Relaxed structures: F-43m CdS(111)A on P63/mmc InSe(0001)

4 cells of CdS(111)A on 4 of InSe(0001), with [1-10] along [11-20]; the film is strained by −2.9% and −2.9% in the plane and +2.7% along its normal. The learned potential PET-MAD placed the film on the substrate, for up to three pairs of terminations. DFT then relaxed up to 6 Å on each side of the interface, with the rest of the substrate held and the rest of the film rigid, and the same atoms of each slab alone.

The strained slab of F-43m CdS(111)A alone (28 Cd and 28 S atoms), relaxed in r2SCAN+rVV10:
56
Lattice="8.0513 0 0 -4.0256 6.9726 0 0 0 35.84" pbc="T T F"
Cd 3.994 2.119 6.895
Cd -1.878 5.888 6.893
Cd 1.843 5.878 6.894
S 1.72 1.296 7.013
S 6.261 1.285 7.014
S -0.02 4.344 7.007
S 4.007 4.626 7.067
Cd 1.953 1.153 9.545
Cd 6.038 1.151 9.546
Cd -0.025 4.584 9.539
Cd 4.002 4.621 9.631
S 1.983 3.459 10.536
S 6.016 3.458 10.537
S -0.032 6.944 10.479
S 3.995 6.949 10.537
Cd 1.983 3.449 13.047
Cd 6.009 3.449 13.047
Cd -0.03 6.936 13.047
Cd 3.996 6.936 13.047
S -0.03 2.287 13.999
S 3.996 2.287 13.999
S -2.043 5.773 13.999
S 1.983 5.773 13.999
Cd -0.03 2.287 16.523
Cd 3.996 2.287 16.523
Cd -2.042 5.773 16.523
Cd 1.983 5.773 16.523
S 1.983 1.125 17.475
S 6.009 1.125 17.475
S -0.03 4.611 17.475
S 3.996 4.611 17.475
Cd 1.983 1.125 20
Cd 6.009 1.125 20
Cd -0.029 4.611 20
Cd 3.996 4.611 20
S 1.983 3.449 20.952
S 6.009 3.449 20.952
S -0.03 6.936 20.952
S 3.996 6.936 20.952
Cd 1.983 3.449 23.476
Cd 6.009 3.449 23.476
Cd -0.03 6.936 23.476
Cd 3.996 6.936 23.476
S -0.027 2.291 24.377
S -2.04 5.775 24.371
S 1.982 5.77 24.37
S 3.993 2.286 24.533
Cd -0.053 2.475 26.876
Cd -1.872 5.715 26.864
Cd 1.841 5.662 26.86
Cd 3.986 2.263 27.123
S 1.899 1.096 27.919
S 6.071 1.082 27.894
S 4.01 4.666 27.878
S -0.028 4.624 28.066
Cd 3.987 6.91 28.935

The interface (28 Cd, 24 In, 28 S and 24 Se atoms), relaxed in r2SCAN+rVV10:
104
Lattice="8.0513 0 0 -4.0256 6.9726 0 0 0 61.44" pbc="T T F"
Se 0.006 2.33 6.744
Se 4.032 2.33 6.744
Se -2.006 5.816 6.744
Se 2.019 5.816 6.744
In 2.019 1.17 8.014
In 6.044 1.17 8.014
In 0.006 4.656 8.014
In 4.032 4.656 8.014
In 2.013 1.162 10.812
In 6.038 1.162 10.812
In 0 4.648 10.812
In 4.026 4.648 10.812
Se 0 2.324 12.079
Se 4.026 2.324 12.079
Se -2.013 5.81 12.079
Se 2.013 5.81 12.079
Se 2.013 1.162 15.208
Se 6.038 1.162 15.208
Se 0 4.648 15.208
Se 4.026 4.648 15.208
In 0 2.324 16.476
In 4.026 2.324 16.476
In -2.013 5.81 16.476
In 2.013 5.81 16.476
In 0 2.324 19.267
In 4.026 2.324 19.267
In -2.013 5.81 19.267
In 2.013 5.81 19.267
Se 2.013 1.162 20.534
Se 6.038 1.162 20.534
Se 0 4.648 20.534
Se 4.026 4.648 20.534
Se 0 2.324 23.663
Se 4.026 2.324 23.663
Se -2.013 5.81 23.663
Se 2.013 5.81 23.663
In 2.009 1.164 24.943
In 6.038 1.164 24.943
In -0.002 4.647 24.943
In 4.024 4.649 24.878
In 4.029 4.635 27.602
In 2.004 1.16 27.749
In 6.037 1.156 27.749
In -0.002 4.646 27.749
Se -2.074 5.773 28.948
Se 2.078 5.766 28.945
Se -0.005 2.323 29.046
Se 4.023 2.38 28.954
S -0.003 6.936 31.187
Cd 4.029 2.115 32.598
Cd -1.863 5.858 32.607
Cd 1.859 5.86 32.606
S 4.022 4.611 33.285
Cd 0.008 2.28 33.549
S 2.066 1.097 33.897
S 5.995 1.102 33.889
S -0.003 4.656 33.891
Cd 4.027 4.594 36.083
Cd 2.018 1.104 36.384
Cd 6.034 1.104 36.378
Cd 0.001 4.6 36.38
S 2.012 3.433 37.246
S 6.038 3.433 37.246
S -0.001 6.919 37.246
S 4.025 6.919 37.246
Cd 2.012 3.433 39.771
Cd 6.038 3.433 39.771
Cd -0.001 6.919 39.771
Cd 4.025 6.919 39.771
S -0.001 2.271 40.723
S 4.025 2.271 40.723
S -2.014 5.757 40.723
S 2.012 5.757 40.723
Cd -0.001 2.271 43.247
Cd 4.025 2.271 43.247
Cd -2.013 5.757 43.247
Cd 2.012 5.757 43.247
S 2.012 1.109 44.199
S 6.038 1.109 44.199
S -0.001 4.595 44.199
S 4.025 4.595 44.199
Cd 2.012 1.109 46.724
Cd 6.038 1.109 46.724
Cd -0.001 4.595 46.724
Cd 4.025 4.595 46.724
S 2.012 3.433 47.676
S 6.038 3.433 47.676
S -0.001 6.919 47.676
S 4.025 6.919 47.676
Cd 1.999 3.426 50.198
Cd 6.048 3.426 50.197
Cd -0.002 6.922 50.197
Cd 4.021 6.932 50.197
S -0.003 2.27 51.109
S 4.024 2.288 51.157
S 2.022 5.75 51.156
S -2.028 5.751 51.151
Cd 4.015 1.879 53.645
Cd -1.675 5.953 53.638
Cd 1.664 5.957 53.645
Cd -0.005 2.271 53.654
S 1.957 1.131 54.711
S 6.078 1.141 54.711
S -0.006 4.538 54.713

The strained slab of F-43m CdS(111)A alone (28 Cd and 28 S atoms), relaxed in r2SCAN+rVV10:
56
Lattice="8.0513 0 0 -4.0256 6.9726 0 0 0 38.4" pbc="T T F"
S 0.008 6.926 7.382
Cd 4.035 2.063 8.893
Cd -1.821 5.876 8.897
Cd 1.832 5.872 8.892
S 4.031 4.6 9.572
Cd 0.004 2.285 9.968
S 2.067 1.095 10.2
S 5.997 1.087 10.201
S 0.006 4.669 10.208
Cd 4.023 4.587 12.345
Cd 2.019 1.094 12.688
Cd 6.027 1.094 12.69
Cd -0.003 4.597 12.694
S 2.01 3.425 13.552
S 6.036 3.425 13.552
S -0.002 6.911 13.552
S 4.023 6.911 13.552
Cd 2.011 3.425 16.076
Cd 6.036 3.425 16.076
Cd -0.002 6.911 16.076
Cd 4.023 6.911 16.076
S -0.002 2.263 17.028
S 4.023 2.263 17.028
S -2.015 5.749 17.028
S 2.01 5.749 17.028
Cd -0.002 2.263 19.553
Cd 4.023 2.263 19.553
Cd -2.015 5.749 19.553
Cd 2.011 5.749 19.553
S 2.01 1.101 20.505
S 6.036 1.101 20.505
S -0.002 4.587 20.505
S 4.023 4.587 20.505
Cd 2.011 1.101 23.029
Cd 6.036 1.101 23.029
Cd -0.002 4.587 23.029
Cd 4.023 4.587 23.029
S 2.01 3.425 23.981
S 6.036 3.425 23.981
S -0.002 6.911 23.981
S 4.023 6.911 23.981
Cd 1.997 3.418 26.504
Cd 6.047 3.418 26.503
Cd -0.003 6.914 26.503
Cd 4.019 6.924 26.503
S -0.004 2.262 27.415
S 4.022 2.28 27.463
S -2.03 5.742 27.456
S 2.02 5.742 27.462
Cd 4.013 1.871 29.95
Cd -1.676 5.945 29.943
Cd -0.006 2.263 29.959
Cd 1.662 5.949 29.95
S 1.956 1.123 31.016
S 6.077 1.133 31.016
S -0.008 4.53 31.018
